Relaxed structures: amorphous Ta62Nb23B8Pd7

A learned potential made each cell by melting and quenching, and DFT then relaxed it at 0 K.

A cell of the glass, with its volume free (B8Nb23Pd7Ta61), relaxed in r2SCAN:
99
Lattice="11.9742 0 0 0 11.9742 0 0 0 11.9742" pbc="T T T"
Nb 0.19 4.575 0.232
Ta 10.272 2.645 0.26
Nb 3.933 1.954 0.464
Nb 6.909 5.667 0.634
Pd 7.676 2.759 0.73
Ta 11.263 7.185 0.73
Ta 3.006 8.911 0.685
Ta 7.456 10.552 0.732
Nb 11.424 0.057 1.212
Ta 4.628 11.332 1.271
Nb 1.967 11.769 1.28
Nb 5.587 8.436 1.618
Nb 4.158 5.736 1.743
Ta 10.105 9.747 1.763
Ta 9.484 4.921 1.902
Ta 1.586 6.483 1.936
Ta 8.374 7.605 2.042
Pd 2.447 3.519 2.057
Ta 5.55 3.351 2.244
Ta 6.626 0.821 2.48
Ta 0.108 2.684 2.492
B 11.669 5.224 2.492
Ta 0.847 9.273 2.508
Nb 9.512 1.095 2.552
B 5.99 10.43 2.882
Nb 3.508 1.176 3.488
Ta 6.075 5.922 3.452
Nb 8.068 3.139 3.644
Ta 10.988 7.175 3.601
Nb 3.424 10.186 3.563
Ta 8.048 10.731 3.767
Ta 0.807 11.971 3.818
Ta 3.372 7.491 3.932
B 1.19 7.363 4.172
B 5.604 2.009 4.289
Ta 3.884 3.915 4.342
Ta 10.626 4.092 4.351
Ta 1.207 5.033 4.355
Nb 6.041 8.536 4.366
Ta 10.735 10.351 4.468
Ta 8.422 5.828 4.641
Ta 5.401 11.493 4.97
Ta 10.322 1.444 5.198
Ta 1.494 2.266 5.222
Nb 8.804 8.442 5.187
Ta 1.299 9.386 5.371
Ta 7.522 1.275 5.607
Ta 6.289 3.941 5.594
Pd 4.298 6.108 5.936
Pd 10.627 6.168 6.135
Ta 2.708 11.709 6.056
Ta 4.505 1.782 6.442
Nb 1.433 6.622 6.579
Ta 6.68 6.716 6.74
Ta 3.784 8.912 6.68
Ta 6.669 9.681 6.713
Nb 9.063 11.002 6.685
Ta 11.887 11.943 6.77
Ta 11.762 3.603 6.929
Nb 8.682 3.721 6.92
Nb 11.169 8.816 6.923
Ta 2.894 4.028 6.967
B 6.386 11.95 7.136
B 1.58 8.499 7.611
Ta 9.713 1.276 8.084
Pd 5.734 4.065 8.077
Ta 1.759 1.583 8.238
Nb 8.723 8.171 8.379
Ta 4.54 11.314 8.383
Nb 6.84 1.614 8.548
Ta 10.151 5.671 8.512
Ta 1.386 10.54 8.467
Ta 3.939 5.962 8.767
Ta 5.685 8.313 8.833
Ta 1.349 4.619 9.186
Ta 10.388 10.475 9.157
Nb 0.004 7.77 9.324
Nb 7.47 10.779 9.32
Ta 3.952 2.465 9.47
Ta 7.057 5.887 9.475
Ta 10.994 3.226 9.643
Ta 2.93 8.687 9.592
Ta 8.276 3.379 10.025
Ta 11.865 0.427 10.255
B 11.575 5.676 10.343
Ta 2.889 11.687 10.702
Ta 8.961 0.63 10.967
Ta 5.951 0.735 11.035
Ta 5.666 3.836 10.996
Ta 5.149 9.888 10.995
Pd 1.732 6.83 11.147
Nb 9.414 5.76 11.179
Ta 4.748 6.963 11.206
Ta 7.363 8.106 11.177
Pd 9.759 8.831 11.172
Nb 1.37 2.27 11.328
Ta 0.573 9.771 11.399
Ta 3.053 4.5 11.487
B 10.477 10.864 11.494

A cell of the glass, with its volume free (B8Nb23Pd7Ta63), relaxed in r2SCAN:
101
Lattice="12.055 0 0 0 12.055 0 0 0 12.055" pbc="T T T"
Pd 10.955 5.959 0.313
B 6.175 8.228 0.333
Ta 4.103 10.313 0.306
Nb 10.757 1.51 0.429
Ta 8.616 8.228 0.427
Ta 9.007 3.794 0.477
B 1.186 1.196 0.676
Ta 6.448 5.766 0.751
Ta 2.835 2.917 0.97
Ta 0.035 3.634 1.015
Ta 1.517 6.172 1.238
Ta 6.729 10.472 1.233
Ta 1.827 9.144 1.394
Ta 11.755 11.364 1.353
Ta 8.24 1.006 1.575
Ta 5.242 0.964 1.677
B 5.015 3.554 1.694
Ta 4.259 7.584 1.7
Pd 11.32 8.012 1.939
Nb 2.488 11.91 2.034
Ta 8.94 5.826 2.174
Ta 9.268 10.202 2.356
Ta 7.208 3.325 2.596
Ta 0.692 1.607 3.003
Ta 10.211 2.928 3.048
Ta 6.905 8.602 3.087
Ta 4.531 10.353 3.088
Nb 4.112 5.119 3.156
Pd 11.322 5.533 3.183
Nb 1.625 4.272 3.446
Ta 3.682 2.056 3.547
Nb 11.928 10.07 3.515
Nb 6.591 5.851 3.692
Ta 1.662 7.235 3.708
Nb 7.007 12.033 3.783
Ta 9.654 7.706 4.038
Nb 10.316 0.107 4.252
Pd 2.378 9.95 4.365
Ta 4.497 7.791 4.626
Ta 5.956 2.866 4.983
B 11.662 1.754 5.11
B 3.804 3.831 5.053
Ta 8.909 5.184 5.201
Ta 8.738 10.028 5.155
Ta 9.165 2.313 5.488
Ta 11.669 3.98 5.518
Nb 4.053 0.301 5.558
Pd 11.717 6.608 5.619
Ta 5.744 10.13 5.613
Ta 1.89 2.338 5.742
Ta 7.229 7.645 5.744
Ta 0.917 11.82 5.731
Ta 2.271 5.18 5.986
Ta 11.843 9.383 5.956
Ta 5.173 5.553 6.246
Nb 2.371 7.74 6.384
Ta 7.144 0.525 6.549
Ta 3.013 10.163 6.992
Nb 4.28 2.944 7.231
Ta 7.332 3.83 7.187
Ta 10.055 7.917 7.282
Ta 10.048 11.218 7.305
Nb 11.6 1.507 7.45
Ta 7.498 9.598 7.705
Ta 10.188 4.648 7.761
Nb 7.817 6.535 8.008
Ta 5.046 8.105 8.004
Ta 1.182 3.629 8.185
Ta 0.572 6.66 8.181
Ta 2.311 0.68 8.32
Nb 9.147 2.058 8.317
Nb 5.177 11.554 8.283
Ta 0.535 9.93 8.602
Nb 3.105 5.79 8.713
B 2.663 8.241 8.689
Nb 6.182 2.105 9.075
Ta 7.982 11.82 9.152
Ta 5.563 5.073 9.341
B 11.462 8.189 9.443
Ta 9.409 9.319 9.628
Ta 3.419 10.199 9.722
Nb 10.869 0.023 9.899
Ta 3.495 3.121 9.956
Ta 8.104 4.43 9.997
Ta 10.196 6.47 10.032
Pd 10.758 3.405 10.212
Ta 7.199 7.186 10.416
Nb 6.492 9.696 10.461
Ta 0.931 1.998 10.589
Ta 1.149 4.875 10.742
Nb 4.355 7.625 10.819
Nb 1.534 7.855 10.791
Pd 8.487 1.749 10.899
Ta 6.192 0.212 11.23
Nb 3.438 0.787 11.217
Ta 1.258 11.133 11.219
Ta 11.319 9.185 11.577
Ta 6.023 3.008 11.803
B 8.625 5.976 11.844
Nb 9.03 11.113 11.751
Ta 3.843 5.21 11.881

A cell of the glass, with its volume free (B8Nb23Pd7Ta61), relaxed in r2SCAN:
99
Lattice="11.9561 0 0 0 11.9561 0 0 0 11.9561" pbc="T T T"
Ta 8.844 7.301 0.017
Ta 4.003 9.563 0.058
Nb 8.273 0.324 0.238
Ta 1.039 11.003 0.185
Ta 9.168 3.992 0.269
B 4.851 2.707 0.585
Ta 3.607 0.678 0.7
Ta 0.054 3.644 0.751
B 6.015 1.458 1.02
Ta 10.377 9.876 0.982
Ta 10.758 1.195 1.117
Ta 5.969 6.948 1.186
Pd 7.326 9.533 1.179
Ta 11.14 6.373 1.272
B 1.209 1.37 1.414
Nb 2.99 6.998 1.443
Nb 2.78 3.402 1.617
Ta 6.432 4.152 1.621
Ta 5.917 11.442 2.226
Ta 8.095 2.031 2.342
Pd 2.778 10.011 2.281
Pd 8.441 5.579 2.387
Ta 0.402 8.602 2.585
Nb 10.318 3.848 2.944
Nb 8.956 8.06 2.879
Nb 0.101 11.49 2.932
Ta 2.714 0.68 3.141
Ta 4.95 2.247 3.052
Ta 9.047 11.391 3.1
Ta 5.029 8.477 3.191
Nb 1.073 5.38 3.284
Ta 4.35 5.421 3.313
B 10.327 1.323 3.447
Ta 0.434 2.317 3.569
B 11.094 7.085 3.593
Nb 2.686 7.94 4.29
Ta 7.088 3.7 4.447
Ta 7.199 9.723 4.373
Ta 6.882 0.783 4.505
Ta 6.718 6.502 4.505
Nb 4.283 10.912 4.552
Ta 2.729 3.418 4.713
Pd 1.381 10.141 4.78
Ta 9.765 5.869 4.933
Ta 10.546 9.087 4.896
B 11.674 4.212 5.132
B 2.925 5.85 5.198
Ta 9.668 2.673 5.324
B 4.483 6.791 5.264
Ta 11.131 0.041 5.478
Nb 0.56 6.881 5.584
Ta 1.891 0.676 5.651
Ta 4.577 1.641 5.888
Ta 5.243 8.856 6.067
Ta 8.624 11.395 6.106
Nb 4.792 4.593 6.17
Ta 8.24 8.007 6.292
Ta 0.293 2.436 6.693
Pd 6.022 11.403 6.703
Ta 7.339 2.165 6.924
Nb 1.732 4.768 6.927
Ta 7.896 5.145 6.925
Ta 0.626 9.273 7.131
Ta 3.085 7.496 7.229
Ta 3.143 10.89 7.272
Ta 10.904 4.566 7.455
Ta 10.595 7.263 7.47
Ta 10.08 1.224 7.817
Nb 2.851 2.093 7.977
Ta 5.878 6.893 7.963
Ta 9.927 10.031 7.965
Ta 7.183 9.692 8.294
Nb 5.707 3.709 8.649
Nb 0.642 11.699 8.608
Ta 5.222 0.879 8.683
Pd 3.463 5.012 8.926
Ta 0.981 6.695 8.923
Nb 8.68 3.625 9.038
Ta 4.657 9.545 9.027
Nb 7.998 0.478 9.19
Nb 8.628 7.391 9.157
Pd 0.893 3.773 9.458
Ta 2.006 9.289 9.58
Ta 3.121 11.771 10.085
Ta 11.135 8.747 10.17
Nb 10.454 2.472 10.311
Nb 10.69 5.631 10.413
Ta 3.728 7.175 10.373
Ta 3.721 2.679 10.534
Nb 10.694 11.648 10.499
Ta 7.134 5.454 10.563
Ta 6.363 8.242 10.733
Ta 8.578 9.94 10.68
Ta 1.123 1.611 10.986
Ta 6.775 2.612 11.067
Nb 5.917 11.482 11.112
Ta 1.779 5.258 11.44
Ta 4.652 4.945 11.754
Nb 1.162 8.082 11.9

A cell of the glass, with its volume free (B8Nb23Pd7Ta63), relaxed in r2SCAN:
101
Lattice="12.0567 0 0 0 12.0567 0 0 0 12.0567" pbc="T T T"
Ta 4.935 2.099 0.019
Ta 6.166 9.431 0.002
Ta 3.401 4.781 0.116
Ta 10.442 5.156 0.435
Ta 9.711 2.113 0.608
Ta 6.197 4.783 0.735
Nb 0.839 6.368 0.681
Ta 4.264 11.317 0.663
Ta 2.462 2.074 0.975
B 8.447 4.05 0.983
Ta 10.463 11.264 0.993
Ta 7.414 12.039 1.127
Nb 3.347 8.591 1.244
Ta 1.438 11.571 1.287
Nb 8.52 8.92 1.44
Ta 0.414 8.917 1.491
B 1.8 4.367 1.637
B 10.714 7.273 1.631
B 0.045 4.28 1.821
Nb 5.808 7.254 1.839
Ta 11.955 1.717 2.05
Ta 8.572 6.096 2.159
Ta 7.15 2.769 2.467
Ta 4.082 3.76 2.64
Ta 4.744 1.074 2.69
Ta 3.014 6.236 2.815
Ta 5.885 10.191 2.842
Ta 10.078 3.768 3.02
Ta 9.442 0.998 3.104
Pd 2.743 10.384 3.331
Nb 11.674 6.059 3.427
Ta 8.792 10.485 3.495
Ta 11.826 11.102 3.631
Nb 1.196 3.636 3.735
Nb 10.384 8.374 3.689
Ta 2.111 1.022 3.917
Ta 6.148 5.246 4.041
Ta 7.582 7.977 4.038
Ta 6.995 0.49 4.242
Ta 1.444 8.143 4.232
Nb 4.733 8.229 4.288
Nb 11.382 1.799 4.836
Pd 8.958 5.645 4.86
Ta 4.368 11.632 4.998
Ta 4.382 2.785 5.189
Ta 8.512 2.85 5.424
Ta 1.798 5.507 5.466
Ta 9.707 11.713 5.71
Ta 6.671 10.072 5.782
Ta 11.193 4.271 5.939
Ta 4.415 6.294 6.035
Ta 11.771 9.352 6.162
Ta 3.01 9.475 6.208
Ta 0.716 11.826 6.221
Nb 1.409 2.717 6.437
Nb 10.912 6.797 6.465
Nb 6.996 7.161 6.504
Pd 6.031 1.184 6.606
B 8.192 1.04 6.7
B 5.18 8.621 6.74
Pd 9.059 9.117 6.724
Ta 6.273 4.153 6.914
Nb 3.078 0.809 7.26
Ta 1.483 7.339 7.505
Ta 10.328 1.75 7.569
Ta 3.449 4.205 7.624
B 0.881 5.087 7.565
Nb 8.964 4.695 7.761
Ta 4.799 10.862 7.979
Ta 7.846 11.421 8.166
Nb 10.713 11.08 8.357
Nb 3.951 7.702 8.451
Ta 1.668 10.133 8.481
Ta 7.752 2.363 8.593
Ta 0.753 0.805 8.819
Pd 0.311 3.462 8.803
Pd 6.438 6.19 8.881
Nb 8.898 7.36 8.873
Ta 11.305 8.571 8.873
Nb 5.107 1.761 9.01
Ta 6.458 8.951 9.025
Ta 11.404 5.881 9.558
Ta 2.254 5.567 9.707
Ta 2.702 2.786 10.053
Ta 5.274 4.257 10.075
Pd 10.135 3.147 10.162
Nb 9.438 0.503 10.384
Ta 3.941 9.639 10.439
Ta 2.912 0.121 10.503
Ta 6.24 11.723 10.478
Nb 8.277 4.956 10.607
Ta 8.75 9.946 10.624
Ta 1.534 8.067 10.654
Nb 0.065 10.558 10.857
Ta 4.661 7.028 11.106
Nb 0.133 1.18 11.369
Ta 7.399 2.454 11.419
Nb 7.571 7.255 11.452
Ta 10.581 7.915 11.491
Ta 0.611 3.835 11.6
B 2.151 10.029 11.886

A cell of the glass, with its volume free (B8Nb23Pd7Ta61), relaxed in r2SCAN:
99
Lattice="11.9748 0 0 0 11.9748 0 0 0 11.9748" pbc="T T T"
Ta 9.075 6.342 0.113
Ta 5.857 6.832 0.052
Ta 8.778 11.786 0.345
Nb 1.402 2.869 0.374
Pd 7.547 9.068 0.433
Nb 11.727 7.328 0.529
Nb 11.502 10.939 0.506
Pd 6.09 11.574 0.641
Ta 3.327 7.52 0.667
Pd 6.769 4.495 0.807
Nb 3.53 1.116 1.23
Pd 3.411 10.37 1.348
Nb 10.921 1.798 1.478
Ta 9.969 8.94 1.872
Ta 11.24 4.68 2.023
Ta 1.799 5.665 1.987
Pd 3.516 3.562 2.113
Nb 8.143 1.592 2.193
Nb 5.338 8.928 2.236
Ta 1.205 9.29 2.164
B 9.911 6.63 2.285
Ta 7.47 7.176 2.393
Ta 1.092 0.204 2.476
Ta 8.615 4.579 2.65
B 9.767 11.792 2.643
Ta 4.914 5.947 2.796
Ta 7.778 10.235 3.001
Ta 5.886 0.481 3.112
Ta 5.837 3.282 3.148
Ta 1.054 2.85 3.411
Ta 11.847 7.306 3.482
Ta 3.131 7.803 3.742
B 0.661 5.082 4.025
Ta 3.274 10.571 4.135
Ta 10.871 10.294 4.188
B 1.099 10.614 4.184
Ta 3.668 1.434 4.274
Nb 10.607 1.637 4.323
Nb 9.184 7.689 4.348
Ta 2.873 4.623 4.527
B 1.188 8.94 4.572
Ta 8.389 0.144 4.821
Ta 7.982 2.925 4.771
Ta 10.502 5.312 4.834
Ta 6.028 7.951 4.908
Ta 7.289 5.545 4.991
Ta 1.127 0.629 5.303
Ta 5.836 10.686 5.267
B 4.076 6.369 5.509
Nb 1.346 6.681 5.731
Ta 5.062 4.085 5.789
Ta 8.348 9.566 5.933
Nb 0.419 3.786 6.201
Ta 5.99 1.523 6.321
Ta 11.03 8.305 6.566
Nb 3.639 8.437 6.607
Ta 1.266 10.212 6.592
Ta 2.78 2.557 6.657
Ta 10.443 11.257 6.78
Pd 9.541 4.426 6.929
Nb 3.973 11.689 6.908
Ta 9.051 1.731 7.07
Ta 8.487 7.034 7.292
Ta 5.722 6.452 7.419
Ta 7.101 3.896 7.527
Nb 2.97 5.436 7.697
Ta 7.397 11.555 7.66
Ta 11.94 1.307 7.794
Ta 11.779 5.593 8.042
Ta 5.984 9.22 7.958
Nb 1.379 7.937 8.377
Ta 9.117 9.46 8.582
Ta 2.305 0.669 8.836
Nb 4.47 2.784 8.847
Nb 3.132 10.043 9.014
Ta 10.39 3.091 9.064
Ta 0.021 10.476 9.244
Ta 1.528 3.373 9.337
Ta 9.691 0.223 9.54
Ta 7.291 1.842 9.46
Ta 4.07 7.428 9.62
Ta 8.575 5.084 9.656
Ta 10.73 7.305 9.7
Ta 4.839 0.205 9.936
Nb 5.751 4.885 9.924
Nb 7.36 7.73 9.941
Pd 7.279 10.746 10.233
Ta 1.624 6.041 10.554
Ta 11.83 1.345 10.744
B 3.31 1.931 10.797
B 7.294 3.613 10.888
Ta 1.516 8.89 11.041
Ta 11.309 4.578 11.13
Ta 9.87 9.434 11.1
Nb 4.975 9.523 11.205
Nb 3.636 4.38 11.471
Nb 2.091 11.688 11.46
Ta 5.621 2.273 11.799
Nb 9.177 2.879 11.773

A cell of the glass, with its volume free (B8Nb23Pd7Ta63), relaxed in r2SCAN:
101
Lattice="12.0679 0 0 0 12.0679 0 0 0 12.0679" pbc="T T T"
Ta 3.582 3.228 0.019
Ta 5.1 9.218 0.019
Ta 0.345 0.126 0.235
Pd 7.405 7.964 0.329
Ta 11.079 2.4 0.697
Nb 2.308 5.674 0.717
Ta 9.902 6.792 0.66
Pd 2.823 0.794 0.774
Nb 6.346 3.311 0.858
Pd 10.46 10.479 1.248
Ta 7.597 10.793 1.175
Ta 11.784 5.008 1.363
Nb 8.656 1.199 1.611
Nb 9.127 4.073 1.646
Ta 4.715 11.367 1.582
Ta 0.446 7.788 1.696
B 6.353 1.017 1.969
Nb 1.852 10.213 1.983
Ta 1.664 3.038 2.131
Ta 3.756 7.643 2.102
Ta 6.913 5.992 2.157
Ta 4.31 4.686 2.423
Ta 9.172 8.553 2.645
Pd 11.252 0.616 2.725
Nb 6.312 8.9 2.805
Ta 4.288 1.728 2.968
Ta 6.736 3.072 3.423
Ta 1.675 5.526 3.643
Ta 1.693 0.645 3.655
Ta 10.97 6.536 3.751
Nb 9.138 10.97 3.784
Ta 11.667 9.842 3.867
Ta 6.519 11.875 3.926
Ta 11.502 3.564 3.982
Ta 4.214 10.101 4.032
Ta 2.084 8.212 4.104
Nb 8.933 1.807 4.287
Pd 8.955 4.559 4.293
Ta 4.895 6.808 4.59
Ta 7.881 6.921 4.636
Pd 4.277 3.875 4.873
Ta 11.245 0.871 5.404
Ta 1.884 3.074 5.389
Ta 3.719 0.38 5.547
B 0.231 5.288 5.622
Nb 9.682 8.721 5.629
Ta 6.757 9.307 5.622
Ta 1.606 10.635 5.563
Ta 6.15 1.839 5.867
Ta 6.889 4.649 5.968
Ta 0.306 7.775 6.074
Ta 8.399 11.971 6.198
Nb 2.577 6.077 6.452
Ta 3.773 8.94 6.457
Ta 10.129 5.711 6.582
Nb 8.779 2.839 6.873
Ta 11.197 10.555 6.907
Ta 11.545 3.288 7.035
Ta 1.183 1.057 7.326
Nb 5.68 11.218 7.312
Nb 4.628 4.376 7.52
Nb 5.5 6.861 7.473
Nb 8.192 7.563 7.521
B 6.447 2.998 7.825
Ta 4.285 1.732 7.952
B 6.329 9.037 8.014
B 3.368 7.415 8.051
Ta 10.155 0.745 8.22
Ta 0.428 5.745 8.213
Nb 8.463 10.24 8.209
Nb 2.939 11.159 8.168
Nb 2.137 3.575 8.488
Nb 10.914 8.32 8.472
Nb 7.639 4.776 8.661
Ta 7.262 1.052 8.777
Nb 1.552 8.564 8.784
Ta 4.355 9.025 9.345
B 10.425 10.46 9.303
Ta 0.397 11.366 9.399
B 5.616 5.478 9.596
Nb 10.566 4.272 9.68
Nb 3.246 5.912 9.724
Ta 9.531 6.635 9.858
Ta 6.661 7.535 9.875
Ta 11.817 1.975 9.981
Ta 2.411 1.294 10.138
Ta 4.763 12.005 10.125
Ta 5.554 3.215 10.153
Ta 6.85 10.378 10.262
Ta 8.67 2.569 10.813
Pd 1.105 4.159 10.899
Ta 0.187 6.758 10.93
Ta 9.308 9.178 10.943
Ta 9.612 11.979 10.936
Ta 2.558 10.643 11.115
Ta 12.023 9.495 11.329
Ta 7.698 5.237 11.405
Ta 2.539 8.038 11.62
Ta 6.614 0.892 11.739
B 1.221 2.277 11.957
Ta 4.987 6.029 11.962
